Relaxed crystal structures

NbW5 (Cmmm), relaxed in r2SCAN:
{"group": "Cmmm", "cell": {"a": 4.507, "b": 9.567, "c": 4.507}, "sites": [["Nb", "2a", 0, 0, 0], ["W", "2c", 0.5, 0, 0.5], ["W", "4i", 0, 0.3316, 0], ["W", "4j", 0, 0.1678, 0.5]]}

W2AlB2 (P4/mbm), relaxed in r2SCAN:
{"group": "P4/mbm", "cell": {"a": 5.859, "c": 3.158}, "sites": [["W", "4g", 0.1748, 0.6748, 0], ["Al", "2b", 0, 0, 0.5], ["B", "4h", 0.3865, 0.8865, 0.5]]}

W2AlB2 (Cmmm), relaxed in r2SCAN:
{"group": "Cmmm", "cell": {"a": 3.076, "b": 11.538, "c": 3.122}, "sites": [["W", "4j", 0, 0.3562, 0.5], ["Al", "2a", 0, 0, 0], ["B", "4i", 0, 0.2053, 0]]}

VW2B4 (Immm), relaxed in r2SCAN:
{"group": "Immm", "cell": {"a": 3.049, "b": 3.118, "c": 13.687}, "sites": [["V", "2a", 0, 0, 0], ["W", "4j", 0.5, 0, 0.1851], ["B", "4i", 0, 0, 0.4373], ["B", "4j", 0.5, 0, 0.369]]}
